Relaxed structures from a DFT study of gaseous NiCl2(OH2); name: aquadichloronickel

They can include metastable forms and fragments. An ion may have rearranged or come apart. Learned potentials proposed many of the starting structures.

The cation of NiCl2(OH2) (2 Cl, 2 H, 1 Ni and 1 O atoms, charge +1, doublet), relaxed in ωB97X-D3(BJ):
6
pbc="F F F"
Ni 0.402 0.189 -0.735
Cl 1.282 -1.798 -0.661
Cl 2.501 0.512 -0.709
O -1.172 0.34 0.4
H -1.578 1.152 0.733
H -1.436 -0.395 0.971

The anion of NiCl2(OH2) (2 Cl, 2 H, 1 Ni and 1 O atoms, charge -1, doublet), relaxed in ωB97X-D3(BJ):
6
pbc="F F F"
Ni 1.111 0.78 0.412
Cl 1.343 1.364 -1.647
Cl 0.674 0.055 2.393
O -1.355 -0.959 -0.504
H -0.999 -0.839 0.387
H -0.774 -0.401 -1.04

The neutral form of NiCl(OH2) (1 Cl, 2 H, 1 Ni and 1 O atoms, doublet), relaxed in ωB97X-D3(BJ):
5
pbc="F F F"
Ni 0.853 -0.44 -0.09
Cl 2.773 -1.207 0.208
O -0.937 0.349 -0.204
H -1.037 1.306 -0.246
H -1.652 -0.008 0.332

The cation of NiCl(OH2) (1 Cl, 2 H, 1 Ni and 1 O atoms, charge +1, triplet), relaxed in ωB97X-D3(BJ):
5
pbc="F F F"
Ni 0.892 -0.401 0.063
Cl 2.74 -1.22 0.187
O -0.867 0.387 -0.059
H -1.074 1.255 -0.435
H -1.691 -0.02 0.244

The anion of NiCl(OH2) (1 Cl, 2 H, 1 Ni and 1 O atoms, charge -1, triplet), relaxed in ωB97X-D3(BJ):
5
pbc="F F F"
Ni 1.683 0.724 -0.977
Cl 1.271 -1.439 -0.452
O -1.344 0.212 0.669
H -0.901 0.993 0.316
H -0.708 -0.489 0.444
